Relaxed structures: P63mc BeO(11-20) on P-31m CdAs2O6(10-11)

3 cells of BeO(11-20) on 2 of CdAs2O6(10-11), with [1-100] along [1-210]; the film is strained by +4.0% and −1.8% in the plane and −0.4% along its normal. The learned potential PET-MAD placed the film on the substrate, for up to three pairs of terminations. DFT then relaxed up to 6 Å on each side of the interface, with the rest of the substrate held and the rest of the film rigid, and the same atoms of each slab alone.

The interface (24 As, 72 Be, 12 Cd and 144 O atoms), relaxed in r2SCAN+rVV10:
252
Lattice="4.8442 0 0 0 12.8665 0 0 0 48" pbc="T T F"
O 4.356 0.316 7.026
O 3.358 2.788 7.01
O 1.934 6.749 7.026
O 0.936 9.221 7.01
As 4.742 1.812 7.691
O 0.869 3.436 7.671
As 2.32 8.245 7.691
O 3.292 9.869 7.671
Cd 0.161 5.671 8.01
Cd 2.583 12.105 8.01
O 1.535 1.261 8.321
O 3.957 7.695 8.321
As 2.401 2.888 8.514
As 4.823 9.321 8.514
O 3.03 4.578 8.921
O 0.608 11.012 8.921
O 3.895 1.976 9.228
O 1.473 8.409 9.228
O 0.91 5.59 10.147
O 3.332 12.023 10.147
O 1.773 3.043 10.241
O 4.196 9.477 10.241
As 2.425 4.695 10.66
As 0.003 11.128 10.66
O 3.331 6.263 10.948
O 0.909 12.696 10.948
Cd 0.022 1.938 11.259
Cd 2.444 8.371 11.259
O 3.93 4.027 11.468
O 1.508 10.46 11.468
As 4.843 5.595 11.739
As 2.421 12.028 11.739
O 3.025 0.85 12.129
O 0.602 7.284 12.129
O 1.512 4.705 12.269
O 3.934 11.138 12.269
O 0.91 1.878 13.324
O 3.332 8.311 13.324
O 4.242 5.732 13.464
O 1.82 12.166 13.464
As 2.422 0.987 13.857
As 0 7.42 13.857
O 3.332 2.558 14.115
O 0.91 8.992 14.115
Cd 2.422 4.659 14.387
Cd 0 11.092 14.387
O 3.934 0.327 14.658
O 1.512 6.76 14.658
As 0 1.899 14.917
As 2.422 8.332 14.917
O 0.602 3.586 15.31
O 3.025 10.019 15.31
O 1.512 1.007 15.449
O 3.934 7.441 15.449
O 3.332 4.614 16.505
O 0.91 11.047 16.505
O 4.242 2.035 16.644
O 1.82 8.468 16.644
As 0 3.722 17.037
As 2.422 10.156 17.037
O 0.91 5.294 17.296
O 3.332 11.727 17.296
Cd 2.422 0.962 17.567
Cd 0 7.395 17.567
O 1.512 3.063 17.839
O 3.934 9.496 17.839
As 2.422 4.634 18.097
As 0 11.068 18.097
O 3.025 6.322 18.49
O 0.602 12.755 18.49
O 3.934 3.743 18.63
O 1.512 10.176 18.63
O 3.332 0.916 19.685
O 0.91 7.35 19.685
O 1.833 4.777 19.824
O 4.245 11.208 19.825
As 0 0.028 20.218
As 2.42 6.475 20.221
O 0.913 1.588 20.477
O 3.327 8.046 20.459
Cd 0.005 3.721 20.675
Cd 2.433 10.134 20.751
O 3.934 5.83 21.015
O 1.51 12.232 21.04
As 2.418 0.924 21.278
As 4.836 7.392 21.276
O 3.074 2.605 21.57
O 0.59 9.088 21.631
O 3.934 0.052 21.819
O 1.508 6.519 21.82
O 0.954 3.704 22.693
O 3.337 10.157 22.868
O 1.855 1.144 23.029
O 4.197 7.572 23.004
As 2.497 2.839 23.252
O 3.387 4.391 23.373
As 0.007 9.235 23.353
O 0.885 10.792 23.619
Cd 2.378 6.347 23.984
Cd 4.638 12.772 24.009
O 1.579 8.578 24.12
O 4.042 2.241 24.197
As 0.068 3.847 24.267
As 2.417 10.203 24.457
O 0.214 5.508 24.726
O 1.713 3.202 24.805
O 2.753 11.851 24.929
O 3.998 9.393 24.998
Be 0.419 5.351 26.345
O 1.734 10.106 26.251
Be 1.866 11.818 26.317
O 0.308 12.31 26.324
Be 1.71 3.018 26.42
O 0.176 3.71 26.392
O 1.984 5.879 26.38
Be 0.166 9.405 26.355
O 1.782 1.486 26.537
O 0.356 7.891 26.548
Be 0.408 0.916 26.695
Be 1.745 7.352 26.69
Be 2.746 5.281 27.646
O 4.245 10.092 27.632
Be 4.281 11.716 27.598
Be 2.672 0.985 27.717
O 4.24 1.519 27.724
Be 4.209 3.159 27.667
O 2.637 3.654 27.651
O 4.32 5.791 27.68
Be 4.303 7.409 27.722
O 2.725 7.978 27.726
Be 2.669 9.592 27.652
O 2.697 12.215 27.671
Be 1.841 3.141 29.028
O 0.243 3.648 29.025
Be 0.267 5.282 29.023
O 1.871 5.807 29.025
Be 0.236 9.574 29.012
O 1.836 10.089 28.99
Be 1.86 11.722 29.009
O 0.258 12.233 29.003
Be 0.245 1.002 29.084
O 1.841 1.503 29.082
Be 1.865 7.44 29.085
O 0.268 7.944 29.085
Be 2.663 0.993 30.384
O 4.261 1.507 30.384
Be 4.274 3.148 30.367
O 2.677 3.656 30.36
Be 2.675 5.287 30.361
O 4.273 5.795 30.367
Be 4.287 7.43 30.384
O 2.688 7.95 30.384
Be 2.667 9.585 30.357
O 4.265 10.091 30.352
Be 4.283 11.72 30.35
O 2.681 12.222 30.361
Be 0.246 0.997 31.705
O 1.845 1.51 31.705
Be 1.861 3.141 31.705
O 0.258 3.654 31.705
Be 0.246 5.285 31.705
O 1.845 5.799 31.705
Be 1.861 7.43 31.705
O 0.258 7.943 31.705
Be 0.246 9.574 31.705
O 1.845 10.087 31.705
Be 1.861 11.719 31.705
O 0.258 12.232 31.705
Be 2.668 0.997 33.043
O 4.267 1.51 33.043
Be 4.283 3.141 33.043
O 2.68 3.654 33.043
Be 2.668 5.285 33.043
O 4.267 5.799 33.043
Be 4.283 7.43 33.043
O 2.68 7.943 33.043
Be 2.668 9.574 33.043
O 4.267 10.087 33.043
Be 4.283 11.719 33.043
O 2.68 12.232 33.043
Be 0.246 0.997 34.382
O 1.845 1.51 34.381
Be 1.861 3.141 34.382
O 0.258 3.654 34.381
Be 0.246 5.285 34.382
O 1.845 5.799 34.381
Be 1.861 7.43 34.382
O 0.258 7.943 34.381
Be 0.246 9.574 34.382
O 1.845 10.087 34.381
Be 1.861 11.719 34.382
O 0.258 12.232 34.381
Be 2.668 0.997 35.72
O 4.267 1.51 35.72
Be 4.283 3.141 35.72
O 2.68 3.654 35.72
Be 2.668 5.285 35.72
O 4.267 5.799 35.72
Be 4.283 7.43 35.72
O 2.68 7.943 35.72
Be 2.668 9.574 35.72
O 4.267 10.087 35.72
Be 4.283 11.719 35.72
O 2.68 12.232 35.72
Be 0.246 0.997 37.058
O 1.845 1.51 37.058
Be 1.861 3.141 37.058
O 0.258 3.654 37.058
Be 0.246 5.285 37.058
O 1.845 5.799 37.058
Be 1.861 7.43 37.058
O 0.258 7.943 37.058
Be 0.246 9.574 37.058
O 1.845 10.087 37.058
Be 1.861 11.719 37.058
O 0.258 12.232 37.058
Be 2.672 0.996 38.37
O 4.272 1.508 38.386
Be 4.277 3.14 38.37
O 2.679 3.653 38.385
Be 2.672 5.285 38.37
O 4.272 5.797 38.386
Be 4.277 7.428 38.37
O 2.679 7.942 38.385
Be 2.672 9.574 38.37
O 4.272 10.085 38.386
Be 4.277 11.717 38.37
O 2.679 12.231 38.385
O 1.847 1.513 39.744
O 0.258 3.655 39.745
O 1.847 5.802 39.744
O 0.258 7.944 39.745
O 1.847 10.091 39.744
O 0.258 12.232 39.745
Be 0.263 1 39.776
Be 1.842 3.146 39.775
Be 0.263 5.288 39.776
Be 1.842 7.435 39.775
Be 0.263 9.577 39.776
Be 1.842 11.724 39.775
Be 2.852 0.9 40.832
Be 4.099 3.043 40.835
Be 2.852 5.189 40.832
Be 4.099 7.332 40.835
Be 2.852 9.477 40.832
Be 4.099 11.621 40.835
O 4.237 1.544 41.015
O 2.712 3.688 41.013
O 4.237 5.832 41.015
O 2.712 7.977 41.013
O 4.237 10.121 41.015
O 2.712 12.266 41.013

The slab of P-31m CdAs2O6(10-11) alone (24 As, 12 Cd and 72 O atoms), relaxed in r2SCAN+rVV10:
108
Lattice="4.8442 0 0 0 12.8665 0 0 0 32" pbc="T T F"
O 4.356 0.316 7.049
O 3.358 2.788 7.033
O 1.934 6.749 7.049
O 0.936 9.221 7.033
As 4.742 1.812 7.714
O 0.869 3.436 7.694
As 2.32 8.245 7.714
O 3.292 9.869 7.694
Cd 0.161 5.671 8.033
Cd 2.583 12.105 8.033
O 1.535 1.261 8.344
O 3.957 7.695 8.344
As 2.401 2.888 8.537
As 4.823 9.321 8.537
O 3.03 4.578 8.944
O 0.608 11.012 8.944
O 3.895 1.976 9.251
O 1.473 8.409 9.251
O 0.91 5.59 10.17
O 3.332 12.023 10.17
O 1.773 3.043 10.264
O 4.196 9.477 10.264
As 2.425 4.695 10.683
As 0.003 11.128 10.683
O 3.331 6.263 10.971
O 0.909 12.696 10.971
Cd 0.022 1.938 11.282
Cd 2.444 8.371 11.282
O 3.93 4.027 11.491
O 1.508 10.46 11.491
As 4.843 5.595 11.762
As 2.421 12.028 11.762
O 3.025 0.85 12.152
O 0.602 7.284 12.152
O 1.512 4.705 12.292
O 3.934 11.138 12.292
O 0.91 1.878 13.347
O 3.332 8.311 13.347
O 4.242 5.732 13.487
O 1.82 12.166 13.487
As 2.422 0.987 13.88
As 0 7.42 13.88
O 3.332 2.558 14.138
O 0.91 8.992 14.138
Cd 2.422 4.659 14.41
Cd 0 11.092 14.41
O 3.934 0.327 14.681
O 1.512 6.76 14.681
As 0 1.899 14.94
As 2.422 8.332 14.94
O 0.602 3.586 15.333
O 3.025 10.019 15.333
O 1.512 1.007 15.472
O 3.934 7.441 15.472
O 3.332 4.614 16.527
O 0.91 11.047 16.527
O 4.242 2.035 16.667
O 1.82 8.468 16.667
As 0 3.722 17.06
As 2.422 10.156 17.06
O 0.91 5.294 17.319
O 3.332 11.727 17.319
Cd 2.422 0.962 17.59
Cd 0 7.395 17.59
O 1.512 3.063 17.862
O 3.934 9.496 17.862
As 2.422 4.634 18.12
As 0 11.068 18.12
O 3.025 6.322 18.513
O 0.602 12.755 18.513
O 3.934 3.743 18.653
O 1.512 10.176 18.653
O 3.332 0.916 19.708
O 0.91 7.35 19.708
O 1.825 4.769 19.841
O 4.247 11.199 19.841
As 0.001 0.023 20.239
As 2.424 6.458 20.239
O 0.913 1.591 20.507
O 3.337 8.025 20.509
Cd 4.821 3.685 20.715
Cd 2.398 10.118 20.715
O 3.934 5.794 21.037
O 1.511 12.227 21.037
As 2.418 0.928 21.317
As 4.84 7.361 21.318
O 3.071 2.581 21.73
O 0.649 9.015 21.73
O 3.931 0.028 21.828
O 1.509 6.462 21.827
O 0.954 3.659 22.741
O 3.375 10.091 22.74
O 1.826 1.051 23.059
O 4.244 7.486 23.058
As 2.445 2.745 23.458
As 0.022 9.179 23.458
O 3.313 4.37 23.635
O 0.893 10.802 23.636
Cd 2.257 6.396 23.962
Cd 4.681 12.829 23.962
O 3.974 2.201 24.307
As 0.101 3.823 24.275
O 1.552 8.638 24.306
As 2.525 10.257 24.276
O 0.478 5.32 24.94
O 2.902 11.754 24.942
O 1.485 2.854 24.955
O 3.909 9.286 24.956

The strained slab of P63mc BeO(11-20) alone (72 Be and 72 O atoms), relaxed in r2SCAN+rVV10:
144
Lattice="4.8442 0 0 0 12.8665 0 0 0 28" pbc="T T F"
O 1.815 1.541 6.693
O 0.296 3.685 6.693
O 1.815 5.83 6.693
O 0.296 7.974 6.693
O 1.815 10.118 6.693
O 0.296 12.263 6.693
Be 0.429 0.895 6.865
Be 1.681 3.039 6.865
Be 0.429 5.184 6.865
Be 1.681 7.328 6.865
Be 0.429 9.473 6.865
Be 1.681 11.617 6.865
Be 2.687 1 7.925
Be 4.268 3.144 7.924
Be 2.687 5.289 7.924
Be 4.268 7.433 7.924
Be 2.687 9.577 7.924
Be 4.268 11.722 7.924
O 4.272 1.509 7.959
O 2.683 3.653 7.959
O 4.272 5.797 7.959
O 2.683 7.942 7.959
O 4.272 10.086 7.959
O 2.683 12.231 7.959
Be 0.25 0.996 9.337
O 1.851 1.506 9.324
Be 1.861 3.141 9.338
O 0.259 3.65 9.324
Be 0.25 5.285 9.338
O 1.851 5.795 9.324
Be 1.86 7.43 9.338
O 0.259 7.939 9.324
Be 0.25 9.574 9.338
O 1.851 10.084 9.324
Be 1.86 11.719 9.338
O 0.259 12.228 9.324
Be 2.67 0.999 10.651
O 4.268 1.508 10.656
Be 4.285 3.142 10.651
O 2.687 3.652 10.656
Be 2.67 5.287 10.651
O 4.268 5.796 10.656
Be 4.285 7.431 10.651
O 2.687 7.941 10.656
Be 2.67 9.576 10.651
O 4.268 10.085 10.656
Be 4.285 11.72 10.651
O 2.687 12.23 10.656
Be 0.249 0.995 11.99
O 1.847 1.508 11.99
Be 1.864 3.139 11.99
O 0.261 3.652 11.99
Be 0.249 5.283 11.99
O 1.847 5.796 11.99
Be 1.864 7.428 11.99
O 0.261 7.941 11.99
Be 0.249 9.572 11.99
O 1.847 10.085 11.99
Be 1.864 11.717 11.99
O 0.261 12.23 11.99
Be 2.671 0.995 13.329
O 4.27 1.508 13.328
Be 4.286 3.139 13.329
O 2.683 3.652 13.328
Be 2.671 5.283 13.329
O 4.27 5.796 13.328
Be 4.286 7.428 13.329
O 2.683 7.941 13.328
Be 2.671 9.572 13.329
O 4.27 10.085 13.328
Be 4.286 11.717 13.329
O 2.683 12.23 13.328
Be 0.249 0.995 14.667
O 1.847 1.508 14.667
Be 1.864 3.139 14.667
O 0.261 3.652 14.667
Be 0.249 5.283 14.667
O 1.847 5.796 14.667
Be 1.864 7.428 14.667
O 0.261 7.941 14.667
Be 0.249 9.572 14.667
O 1.847 10.085 14.667
Be 1.864 11.717 14.667
O 0.261 12.23 14.667
Be 2.671 0.995 16.005
O 4.27 1.508 16.005
Be 4.286 3.139 16.005
O 2.683 3.652 16.005
Be 2.671 5.283 16.005
O 4.27 5.796 16.005
Be 4.286 7.428 16.005
O 2.683 7.941 16.005
Be 2.671 9.572 16.005
O 4.27 10.085 16.005
Be 4.286 11.717 16.005
O 2.683 12.23 16.005
Be 0.249 0.995 17.344
O 1.847 1.508 17.344
Be 1.864 3.139 17.344
O 0.261 3.652 17.344
Be 0.249 5.283 17.344
O 1.847 5.796 17.344
Be 1.864 7.428 17.344
O 0.261 7.941 17.344
Be 0.249 9.572 17.344
O 1.847 10.085 17.344
Be 1.864 11.717 17.344
O 0.261 12.23 17.344
Be 2.675 0.994 18.655
O 4.274 1.506 18.672
Be 4.28 3.137 18.655
O 2.681 3.651 18.67
Be 2.675 5.283 18.655
O 4.274 5.795 18.672
Be 4.28 7.426 18.655
O 2.681 7.94 18.67
Be 2.675 9.572 18.655
O 4.274 10.083 18.672
Be 4.28 11.715 18.655
O 2.681 12.229 18.67
O 1.849 1.511 20.03
O 0.261 3.653 20.031
O 1.849 5.8 20.03
O 0.261 7.942 20.031
O 1.849 10.089 20.03
O 0.261 12.23 20.031
Be 0.266 0.997 20.061
Be 1.845 3.144 20.061
Be 0.266 5.286 20.061
Be 1.845 7.433 20.061
Be 0.266 9.575 20.061
Be 1.845 11.721 20.061
Be 2.854 0.898 21.118
Be 4.102 3.041 21.121
Be 2.854 5.187 21.118
Be 4.102 7.33 21.121
Be 2.854 9.475 21.118
Be 4.102 11.619 21.121
O 4.24 1.542 21.3
O 2.715 3.686 21.299
O 4.24 5.83 21.3
O 2.715 7.975 21.299
O 4.24 10.119 21.3
O 2.715 12.264 21.299
